Relaxed structures from a DFT study of interstitial H near the interface of orthorhombic Hf0.5Zr0.5O2(100) on amorphous SiO2

They can include metastable forms and reference structures, such as a clean host or a free molecule. Learned potentials proposed many of the starting structures, and made any amorphous part.

A periodic cell (HHf25O174Si37Zr25, net moment 1 μB), relaxed in r2SCAN:
262
Lattice="11.3069 0 0 0.0483 11.343 0 0 0 25.8547" pbc="T T T"
O 2.9 5.977 0.104
O 9.702 7.967 0.056
O 11.21 10.247 0.064
O 6.757 1.021 0.169
O 4.965 7.599 0.18
O 7.296 8.774 0.224
O 9.331 1.87 0.268
O 0.387 6.797 0.292
O 4.887 4.074 0.354
O 2.481 10.881 0.353
Zr 9.151 4.104 0.92
Hf 3.568 9.214 0.947
Zr 2.412 1.837 0.962
Hf 1.122 5.013 0.975
Zr 11.271 8.587 1.234
Zr 4.646 5.784 1.265
Zr 6.879 10.605 1.252
Hf 10.477 0.617 1.445
Hf 5.924 2.763 1.353
Hf 8.22 7.33 1.452
O 8.84 10.752 1.72
O 4.252 1.591 1.778
O 10.991 3.645 1.801
O 6.59 6.166 1.797
O 1.878 8.445 1.842
O 5.263 10.066 2.32
O 7.67 3.31 2.442
O 0.94 1.084 2.484
O 2.08 3.361 2.524
O 9.016 5.513 2.504
O 3.123 5.606 2.591
O 4.174 7.896 2.628
O 9.874 7.943 2.612
O 6.519 0.966 2.723
O 11.036 10.239 2.712
O 5.235 4.081 2.945
O 0.674 6.172 2.925
O 7.44 8.855 2.884
O 9.782 1.635 3.12
O 2.974 10.75 3.057
Zr 4.633 0.374 3.474
Zr 0.255 2.867 3.628
Zr 7.102 5.171 3.619
Zr 2.418 7.372 3.599
Zr 9.25 9.737 3.721
Hf 7.931 1.853 4.022
Hf 3.425 4.169 3.993
Hf 10.267 6.332 4.021
Hf 5.661 8.552 3.95
Hf 1.23 10.905 4.015
O 3.622 1.992 4.507
O 10.366 4.254 4.537
O 5.768 6.543 4.484
O 1.234 8.815 4.5
O 8.091 11.149 4.555
O 5.079 10.335 4.997
O 0.506 1.311 5.068
H 4.376 1.952 5.131
O 7.305 3.591 5.111
O 2.744 5.843 5.1
O 9.555 8.134 5.077
O 6.124 1.352 5.329
O 1.731 3.543 5.261
O 8.511 5.839 5.256
O 3.916 8.113 5.251
O 10.708 10.412 5.293
O 4.683 4.257 5.713
O 0.181 6.545 5.721
O 6.965 8.825 5.658
O 2.467 11.12 5.744
O 9.156 2.036 5.769
Zr 9.117 4.106 6.312
Zr 4.579 6.362 6.275
Zr 0.062 8.651 6.282
Zr 6.836 10.923 6.274
Zr 2.231 1.818 6.392
Hf 10.326 0.649 6.634
Hf 8.126 7.447 6.595
Hf 3.641 9.698 6.602
Hf 5.92 2.957 6.71
Hf 1.354 5.154 6.656
O 6.434 6.235 7.114
O 1.92 8.592 7.141
O 4.133 1.796 7.156
O 10.963 3.982 7.184
O 8.655 10.853 7.186
O 0.784 1.145 7.645
O 5.388 10.271 7.643
O 3.132 5.672 7.695
O 9.887 7.981 7.66
O 7.656 3.474 7.782
O 8.785 5.724 7.868
O 4.275 8.008 7.866
O 11.021 10.239 7.852
O 6.526 1.207 7.979
O 1.978 3.402 7.981
O 0.747 6.288 8.349
O 7.501 8.584 8.332
O 9.751 1.773 8.45
O 5.243 3.992 8.444
O 3.048 10.874 8.376
Zr 6.952 5.27 8.946
Zr 2.502 7.456 8.885
Zr 9.202 9.766 8.907
Zr 4.737 0.681 8.958
Zr 0.152 2.918 8.998
Hf 10.209 6.462 9.199
Hf 1.209 10.844 9.172
Hf 5.692 8.74 9.294
Hf 7.923 1.967 9.387
Hf 3.419 4.076 9.369
O 5.685 6.648 9.698
O 1.201 8.79 9.664
O 10.295 4.395 9.843
O 3.521 2.002 9.995
O 8.268 11.309 9.983
O 0.625 1.238 10.139
O 5.16 10.507 10.245
O 2.72 5.86 10.275
O 9.599 8.191 10.254
O 8.407 6.021 10.428
O 10.703 10.413 10.389
O 7.292 3.747 10.453
O 6.178 1.498 10.649
O 3.886 8.246 10.557
O 1.593 3.579 10.661
O 11.306 6.58 11.04
O 7.013 8.984 10.952
O 4.648 4.332 11.073
O 2.253 10.861 11.141
O 9.165 2.243 11.167
Zr 2.176 1.586 11.537
Zr 9.034 4.323 11.53
Zr 4.447 6.445 11.471
Zr 0.136 8.699 11.471
Hf 10 0.447 11.696
Zr 6.742 10.999 11.692
Hf 1.228 5.303 11.884
Hf 8.234 7.605 11.86
Hf 5.898 3.083 12.137
O 6.381 6.421 12.176
O 1.833 8.252 12.309
Hf 3.352 9.541 12.332
O 10.861 4.027 12.544
O 0.27 1.514 12.637
O 8.468 11.14 12.611
O 3.006 5.838 12.865
O 9.891 8.226 12.906
O 3.473 1.014 12.983
O 8.774 5.855 13.023
O 10.986 10.369 12.973
O 5.17 10.417 13.1
O 6.087 1.3 13.161
O 4.611 7.788 13.205
O 1.889 3.306 13.3
O 7.445 3.851 13.258
Si 0.275 2.904 13.441
O 4.527 3.448 13.605
Si 6.104 7.287 13.592
O 7.287 8.338 13.55
Si 4.796 0.529 13.802
O 0.795 5.885 13.809
Si 10.345 9.317 14.044
Si 7.806 5.195 14.174
O 2.705 9.894 14.195
Si 3.158 3.53 14.416
Si 2.276 6.148 14.357
O 6.485 6.072 14.642
O 0.313 8.743 14.839
O 11.021 2.701 14.893
O 2.884 4.907 15.21
O 2.546 7.469 15.22
Si 1.882 8.953 15.203
O 9.211 9.634 15.152
O 4.752 0.676 15.428
O 2.85 2.36 15.498
O 8.692 4.997 15.504
O 0.363 0.292 15.982
Si 11.06 1.764 16.21
Si 4.09 1.831 16.389
O 5.05 3.149 16.547
O 9.534 7.365 16.45
O 9.51 1.561 16.619
Si 9.225 8.954 16.64
Si 9.421 5.779 16.734
O 1.798 9.564 16.721
O 10.813 5.012 17.055
Si 0.557 10.505 17.164
O 0.547 2.627 17.323
O 7.494 3.066 17.33
O 7.795 9.143 17.427
O 10.462 9.69 17.412
Si 6.033 3.576 17.759
O 3.666 1.394 17.897
Si 8.695 2.162 17.876
Si 11.087 3.809 18.124
O 6.093 5.156 18.137
O 8.641 5.578 18.118
O 0.82 0.004 18.514
O 8.071 0.936 18.706
O 9.735 3.096 18.71
Si 7.084 8.905 18.895
Si 7.334 5.8 19.001
O 5.553 2.748 19.061
O 5.471 9.068 19.173
O 0.677 4.324 19.335
O 7.306 7.37 19.301
Si 4.248 1.844 19.365
O 1.296 6.898 19.684
O 7.813 9.931 19.908
Si 8.451 0.042 19.994
Si 0.325 10.952 19.986
O 0.573 9.375 20.068
O 10.076 11.243 20.1
O 4.714 0.53 20.157
O 3.285 2.651 20.408
O 7.468 5.022 20.402
Si 1.16 5.435 20.371
O 3.099 8.724 20.413
Si 1.563 8.232 20.571
Si 4.706 8.786 20.6
O 2.615 5.087 20.95
O 0.993 0.441 21.153
O 5.072 4.352 21.21
O 7.971 0.83 21.291
O 5.221 7.423 21.314
Si 3.561 3.898 21.448
O 0.151 5.538 21.64
Si 4.691 0.143 21.736
Si 6.587 4.58 21.679
O 5.082 9.918 21.702
O 1.081 7.939 22.095
O 7.222 3.219 22.244
O 3.261 0.389 22.387
Si 7.235 1.628 22.447
Si 1.693 0.642 22.58
O 5.74 1.035 22.581
O 6.533 5.738 22.809
Si 0.449 6.619 22.818
Si 5.495 6.983 22.852
O 3.38 3.66 23.047
O 1.402 2.123 23.174
O 4.111 6.627 23.592
O 10.415 6.791 23.692
O 6.206 8.173 23.707
O 1.219 10.905 23.682
O 8.102 1.381 23.793
O 1.625 6.159 23.811
Si 2.515 2.843 24.155
Si 2.848 6.89 24.598
O 3.314 1.72 24.98
O 2.696 8.429 25.077
Si 5.924 8.62 25.215
Si 7.936 1.874 25.297
Si 10.205 6.449 25.28
Si 1.154 11.07 25.274
O 1.884 3.573 25.523
O 10.722 4.811 25.538
O 5.25 10.049 25.577
O 7.439 3.375 25.655
O 0.616 1.2 25.797
O 8.653 5.885 25.786

A periodic cell (HHf25O174Si37Zr25, charge +1), relaxed in r2SCAN:
262
Lattice="11.3069 0 0 0.0483 11.343 0 0 0 25.8547" pbc="T T T"
O 9.667 7.995 0.005
O 11.173 10.277 0.034
O 6.73 1.063 0.187
O 2.86 6.007 0.164
O 4.936 7.648 0.217
O 7.251 8.838 0.247
O 9.298 1.886 0.282
O 0.315 6.776 0.314
O 2.436 10.916 0.343
O 4.855 4.1 0.421
Zr 2.415 1.85 0.915
Zr 9.102 4.126 0.929
Hf 1.074 4.966 0.905
Hf 3.531 9.283 1.019
Zr 11.278 8.604 1.185
Zr 4.633 5.84 1.286
Zr 6.821 10.674 1.268
Hf 10.471 0.608 1.408
Hf 5.905 2.767 1.369
Hf 8.217 7.397 1.399
O 4.243 1.568 1.745
O 10.909 3.693 1.813
O 8.783 10.765 1.758
O 6.582 6.196 1.872
O 1.844 8.428 1.865
O 0.928 1.097 2.45
O 7.698 3.319 2.428
O 2.034 3.425 2.412
O 5.289 10.082 2.375
O 8.886 5.613 2.581
O 4.144 7.916 2.642
O 9.893 7.939 2.565
O 3.226 5.589 2.684
O 11.019 10.241 2.683
O 6.461 1.038 2.797
O 0.697 6.121 2.936
O 7.466 8.712 2.95
O 5.294 4.008 3.019
O 2.966 10.696 2.992
O 9.798 1.632 3.098
Zr 4.531 0.474 3.554
Zr 0.29 2.873 3.594
Zr 2.409 7.328 3.614
Zr 7.049 5.103 3.657
Zr 9.25 9.709 3.719
Hf 5.621 8.582 3.934
Hf 8.016 1.819 3.968
Hf 3.437 4.082 4.024
Hf 10.303 6.297 4.008
Hf 1.231 10.891 3.981
O 3.456 1.975 4.426
O 10.323 4.227 4.501
O 5.823 6.53 4.468
O 1.229 8.802 4.493
O 8.045 11.138 4.545
O 0.497 1.301 5.032
O 5.055 10.31 5.002
O 7.27 3.496 5.077
O 2.754 5.821 5.139
O 9.557 8.092 5.057
O 1.675 3.573 5.222
O 8.465 5.803 5.226
O 3.932 8.081 5.253
O 10.694 10.396 5.268
O 5.92 1.238 5.438
O 4.688 4.266 5.725
O 0.175 6.522 5.72
O 6.969 8.79 5.661
O 2.473 11.093 5.699
O 9.152 2.008 5.758
H 5.053 1.157 5.962
Zr 2.279 1.824 6.278
Zr 9.139 4.076 6.303
Zr 4.579 6.367 6.292
Zr 0.074 8.639 6.273
Zr 6.902 10.76 6.32
Hf 10.376 0.647 6.625
Hf 8.15 7.403 6.603
Hf 3.641 9.687 6.604
Hf 5.911 3.008 6.749
Hf 1.382 5.155 6.668
O 4.165 1.727 7.125
O 6.443 6.215 7.114
O 1.93 8.562 7.124
O 10.969 3.979 7.16
O 8.701 10.843 7.178
O 0.834 1.143 7.604
O 3.164 5.672 7.717
O 9.903 7.97 7.652
O 5.396 10.265 7.651
O 7.668 3.482 7.761
O 11.049 10.234 7.833
O 2.015 3.401 7.933
O 8.804 5.719 7.855
O 4.295 8.001 7.858
O 6.54 1.217 7.994
O 7.51 8.613 8.29
O 9.776 1.77 8.423
O 5.247 3.977 8.441
O 0.769 6.275 8.35
O 3.071 10.836 8.369
Zr 2.522 7.459 8.896
Zr 9.239 9.753 8.914
Zr 4.767 0.667 8.982
Zr 0.189 2.904 8.969
Zr 6.978 5.264 8.962
Hf 10.236 6.443 9.201
Hf 1.234 10.844 9.158
Hf 5.71 8.73 9.304
Hf 7.948 1.949 9.381
Hf 3.413 4.077 9.382
O 5.711 6.643 9.691
O 1.212 8.786 9.652
O 10.315 4.375 9.826
O 3.537 1.993 9.975
O 8.292 11.298 9.969
O 0.644 1.236 10.118
O 9.618 8.179 10.243
O 2.729 5.862 10.282
O 5.174 10.492 10.257
O 7.312 3.732 10.436
O 8.428 6.007 10.42
O 10.727 10.407 10.381
O 3.908 8.237 10.545
O 1.619 3.575 10.635
O 6.199 1.482 10.652
O 7.043 8.974 10.932
O 11.319 6.569 11.039
O 4.668 4.327 11.06
O 2.27 10.857 11.13
O 9.181 2.229 11.166
Zr 2.197 1.573 11.532
Zr 9.057 4.306 11.527
Zr 4.461 6.438 11.475
Zr 0.158 8.693 11.472
Hf 10.025 0.437 11.696
Zr 6.763 10.986 11.703
Hf 1.245 5.297 11.889
Hf 8.255 7.593 11.86
Hf 5.915 3.074 12.141
O 6.397 6.417 12.168
O 1.859 8.243 12.29
Hf 3.373 9.541 12.337
O 10.884 4.015 12.532
O 0.298 1.506 12.624
O 8.49 11.129 12.604
O 3.026 5.832 12.867
O 9.909 8.219 12.898
O 3.5 1.001 12.967
O 8.792 5.843 13.016
O 11.003 10.358 12.969
O 5.195 10.41 13.106
O 6.111 1.294 13.162
O 7.463 3.845 13.248
O 4.629 7.788 13.195
O 1.909 3.304 13.284
Si 0.297 2.893 13.436
O 7.303 8.338 13.534
O 4.542 3.443 13.594
Si 6.121 7.284 13.586
Si 4.819 0.525 13.805
O 0.813 5.882 13.804
Si 10.357 9.307 14.045
Si 7.824 5.188 14.173
O 2.714 9.889 14.186
Si 3.173 3.526 14.411
Si 2.293 6.143 14.359
O 6.502 6.069 14.632
O 0.329 8.728 14.827
O 11.037 2.691 14.882
O 9.22 9.62 15.148
O 2.897 4.899 15.207
O 2.567 7.467 15.213
Si 1.895 8.947 15.2
O 4.768 0.678 15.426
O 2.861 2.349 15.481
O 8.701 4.99 15.505
O 0.362 0.284 15.973
Si 11.062 1.757 16.205
Si 4.099 1.834 16.385
O 9.532 7.357 16.447
O 5.046 3.16 16.547
O 9.508 1.562 16.601
Si 9.226 8.946 16.642
Si 9.423 5.773 16.743
O 1.807 9.561 16.712
O 10.816 5.006 17.058
Si 0.56 10.496 17.154
O 0.548 2.619 17.319
O 7.493 3.072 17.311
O 7.8 9.14 17.436
O 10.47 9.677 17.404
Si 6.038 3.58 17.759
O 3.667 1.391 17.886
Si 8.69 2.161 17.857
Si 11.085 3.798 18.124
O 8.644 5.577 18.127
O 6.102 5.155 18.16
O 0.871 11.332 18.505
O 8.059 0.935 18.683
O 9.73 3.086 18.701
Si 7.081 8.907 18.904
Si 7.343 5.805 19.021
O 5.564 2.736 19.053
O 5.464 9.051 19.178
O 0.666 4.311 19.343
O 7.316 7.376 19.319
Si 4.252 1.841 19.351
O 1.255 6.897 19.682
O 7.788 9.952 19.915
Si 8.438 0.059 19.982
Si 0.309 10.948 19.971
O 4.707 0.525 20.145
O 0.545 9.372 20.087
O 10.063 11.252 20.082
O 3.29 2.659 20.387
O 7.482 5.045 20.434
Si 1.153 5.431 20.366
O 3.079 8.718 20.394
Si 1.545 8.229 20.566
Si 4.685 8.78 20.598
O 2.626 5.107 20.916
O 0.987 0.448 21.122
O 5.079 4.37 21.188
O 7.976 0.875 21.274
O 5.183 7.425 21.341
Si 3.568 3.914 21.41
Si 4.682 0.143 21.723
Si 6.58 4.604 21.696
O 0.174 5.513 21.661
O 5.057 9.916 21.699
O 1.091 7.925 22.1
O 7.197 3.24 22.28
O 3.254 0.401 22.378
Si 7.223 1.644 22.437
Si 1.684 0.649 22.545
O 5.736 1.03 22.567
O 6.494 5.754 22.84
Si 0.448 6.613 22.822
Si 5.459 7.002 22.882
O 3.377 3.679 23.012
O 1.39 2.13 23.135
O 4.082 6.661 23.651
O 10.394 6.787 23.675
O 6.168 8.202 23.737
O 1.2 10.919 23.654
O 8.075 1.381 23.798
O 1.595 6.181 23.867
Si 2.505 2.854 24.099
Si 2.814 6.926 24.65
O 3.307 1.742 24.944
O 2.643 8.459 25.142
Si 5.873 8.672 25.234
Si 1.125 11.098 25.238
Si 7.915 1.899 25.289
Si 10.171 6.452 25.256
O 1.857 3.587 25.455
O 10.663 4.796 25.498
O 7.418 3.401 25.649
O 5.2 10.098 25.612
O 0.584 1.227 25.767
O 8.622 5.907 25.811

A periodic cell (HHf25O174Si37Zr25, charge +1), relaxed in r2SCAN:
262
Lattice="11.3069 0 0 0.0483 11.343 0 0 0 25.8547" pbc="T T T"
O 9.687 7.987 0.001
O 2.885 6.005 0.132
O 11.209 10.249 0.071
O 6.709 1.077 0.151
O 4.975 7.624 0.174
O 7.275 8.854 0.216
O 9.294 1.907 0.271
O 0.366 6.796 0.283
O 4.859 4.112 0.389
O 2.471 10.893 0.416
Zr 9.103 4.143 0.94
Hf 1.096 4.984 0.931
Hf 3.559 9.186 0.904
Zr 2.419 1.84 0.973
Zr 11.268 8.575 1.218
Hf 5.919 2.797 1.349
Zr 4.639 5.826 1.292
Zr 6.782 10.693 1.264
Hf 10.42 0.613 1.396
Hf 8.204 7.402 1.372
O 8.747 10.769 1.714
O 4.25 1.629 1.82
O 10.914 3.725 1.829
O 6.59 6.194 1.835
O 1.865 8.54 1.874
O 0.89 1.08 2.441
O 7.683 3.357 2.427
O 5.235 10.176 2.425
O 2.014 3.406 2.463
O 3.157 5.608 2.634
O 8.887 5.629 2.576
O 4.159 7.936 2.609
O 9.844 7.944 2.56
O 6.527 1.066 2.721
O 10.94 10.236 2.678
O 0.677 6.222 2.908
O 7.413 8.732 2.916
O 5.27 4.075 2.99
O 9.786 1.635 3.097
O 2.973 10.906 3.404
Zr 0.243 2.878 3.615
Zr 2.411 7.373 3.605
Zr 4.692 0.625 3.661
Zr 7.053 5.151 3.654
Zr 9.178 9.7 3.728
Hf 1.054 10.92 3.95
Hf 7.967 1.86 4.018
Hf 3.415 4.119 4.021
Hf 10.288 6.336 4.015
Hf 5.601 8.651 3.961
O 5.813 6.582 4.445
O 3.525 2.05 4.533
O 10.33 4.271 4.505
O 1.196 8.817 4.482
O 8.067 11.144 4.527
H 2.953 10.98 4.881
O 0.522 1.31 5.048
O 7.295 3.59 5.063
O 2.749 5.857 5.11
O 9.558 8.122 5.058
O 5.046 10.394 5.098
O 1.664 3.608 5.235
O 8.465 5.86 5.219
O 6.17 1.338 5.317
O 3.934 8.122 5.257
O 10.685 10.421 5.281
O 4.686 4.295 5.716
O 0.172 6.55 5.72
O 6.97 8.856 5.651
O 9.177 2.043 5.757
O 2.478 11.068 5.792
Zr 2.309 1.914 6.332
Zr 9.109 4.118 6.311
Zr 4.579 6.363 6.28
Zr 0.082 8.655 6.284
Zr 6.858 10.933 6.309
Hf 10.365 0.669 6.646
Hf 8.117 7.46 6.601
Hf 5.856 2.916 6.679
Hf 1.358 5.184 6.667
Hf 3.724 9.638 6.721
O 6.433 6.253 7.1
O 1.941 8.568 7.138
O 4.138 1.763 7.212
O 10.957 3.995 7.166
O 8.686 10.859 7.179
O 0.855 1.145 7.606
O 9.899 7.98 7.645
O 7.631 3.458 7.725
O 3.147 5.689 7.695
O 5.456 10.242 7.724
O 8.786 5.718 7.847
O 11.048 10.245 7.835
O 2.003 3.426 7.939
O 4.304 7.987 7.885
O 6.532 1.192 7.977
O 7.525 8.569 8.336
O 9.777 1.775 8.431
O 5.241 3.984 8.425
O 0.754 6.287 8.357
O 3.087 10.814 8.398
Zr 6.953 5.25 8.93
Zr 2.507 7.447 8.913
Zr 9.227 9.762 8.906
Zr 4.766 0.666 9.005
Zr 0.183 2.92 8.978
Hf 10.21 6.456 9.199
Hf 1.228 10.85 9.165
Hf 5.729 8.726 9.346
Hf 7.94 1.955 9.371
Hf 3.435 4.066 9.378
O 5.707 6.632 9.698
O 1.208 8.791 9.652
O 10.31 4.385 9.827
O 3.533 1.995 10.001
O 8.28 11.3 9.97
O 0.636 1.243 10.121
O 9.615 8.187 10.249
O 2.734 5.847 10.276
O 5.146 10.488 10.309
O 7.307 3.731 10.422
O 8.42 6.008 10.416
O 10.721 10.412 10.375
O 6.193 1.484 10.642
O 1.605 3.574 10.638
O 3.904 8.227 10.555
O 11.321 6.576 11.031
O 7.043 8.98 10.958
O 4.668 4.322 11.064
O 2.252 10.86 11.134
O 9.173 2.232 11.151
Zr 2.184 1.575 11.542
Zr 9.046 4.309 11.517
Zr 4.462 6.432 11.48
Zr 0.158 8.7 11.472
Hf 10.017 0.442 11.69
Zr 6.757 10.993 11.717
Hf 1.235 5.296 11.882
Hf 8.261 7.587 11.866
Hf 5.911 3.074 12.141
O 6.399 6.413 12.172
O 1.861 8.254 12.291
Hf 3.38 9.549 12.329
O 10.874 4.017 12.531
O 0.281 1.508 12.627
O 8.488 11.143 12.612
O 3.017 5.83 12.861
O 9.914 8.215 12.903
O 3.49 0.983 12.972
O 8.793 5.839 13.014
O 10.999 10.36 12.963
O 5.203 10.403 13.128
O 6.096 1.294 13.16
O 7.46 3.842 13.244
O 4.631 7.781 13.201
O 1.901 3.296 13.285
Si 0.285 2.897 13.436
O 7.31 8.327 13.545
O 4.534 3.437 13.592
Si 6.123 7.279 13.591
Si 4.81 0.518 13.814
O 0.806 5.88 13.8
Si 10.363 9.31 14.044
Si 7.826 5.184 14.171
O 2.724 9.888 14.185
Si 3.166 3.523 14.411
Si 2.286 6.142 14.354
O 6.505 6.06 14.635
O 0.336 8.737 14.828
O 11.037 2.692 14.886
O 9.229 9.625 15.149
O 2.891 4.898 15.203
O 2.564 7.464 15.211
Si 1.903 8.949 15.199
O 4.765 0.678 15.435
O 2.857 2.349 15.485
O 8.713 4.985 15.498
O 0.371 0.283 15.984
Si 11.065 1.755 16.206
Si 4.094 1.833 16.391
O 9.546 7.356 16.442
O 5.046 3.156 16.549
O 9.511 1.563 16.603
Si 9.241 8.945 16.639
Si 9.433 5.772 16.734
O 1.819 9.561 16.714
O 10.825 5.006 17.058
Si 0.574 10.495 17.164
O 0.554 2.615 17.319
O 7.493 3.064 17.324
O 7.813 9.137 17.43
O 10.481 9.677 17.408
Si 6.036 3.578 17.76
O 3.662 1.397 17.894
Si 8.697 2.159 17.863
Si 11.094 3.796 18.12
O 6.098 5.157 18.145
O 8.645 5.575 18.113
O 0.889 11.325 18.52
O 8.078 0.928 18.69
O 9.738 3.089 18.702
Si 7.096 8.904 18.895
Si 7.342 5.802 19.003
O 5.556 2.745 19.061
O 5.479 9.059 19.164
O 0.69 4.301 19.334
O 7.32 7.37 19.311
Si 4.251 1.841 19.36
O 1.303 6.88 19.675
O 7.81 9.938 19.912
Si 8.46 0.045 19.983
Si 0.328 10.926 19.985
O 4.712 0.521 20.145
O 0.554 9.345 20.07
O 10.084 11.241 20.093
O 3.292 2.644 20.412
O 7.476 5.027 20.408
Si 1.168 5.418 20.362
O 3.097 8.726 20.39
Si 1.568 8.216 20.556
Si 4.704 8.783 20.583
O 2.62 5.081 20.958
O 1.003 0.39 21.167
O 5.077 4.355 21.22
O 7.994 0.856 21.276
O 5.202 7.419 21.312
Si 3.568 3.891 21.446
O 0.156 5.52 21.631
Si 4.7 0.137 21.722
Si 6.592 4.59 21.683
O 5.082 9.911 21.691
O 1.114 7.914 22.092
O 7.222 3.232 22.262
O 3.281 0.388 22.398
Si 7.243 1.637 22.43
Si 1.709 0.613 22.584
O 5.755 1.028 22.562
O 6.533 5.753 22.814
Si 0.455 6.602 22.802
Si 5.487 6.991 22.847
O 3.382 3.647 23.048
O 1.405 2.093 23.175
O 4.109 6.631 23.607
O 10.413 6.784 23.668
O 6.19 8.197 23.7
O 1.263 10.882 23.71
O 8.095 1.387 23.791
O 1.611 6.138 23.826
Si 2.512 2.828 24.143
Si 2.836 6.875 24.595
O 3.313 1.723 25
O 2.676 8.421 25.076
Si 5.914 8.661 25.199
Si 7.909 1.912 25.277
Si 10.197 6.454 25.251
Si 1.161 11.078 25.293
O 1.868 3.574 25.5
O 10.687 4.812 25.519
O 7.422 3.416 25.64
O 5.211 10.075 25.593
O 0.6 1.206 25.789
O 8.637 5.91 25.795
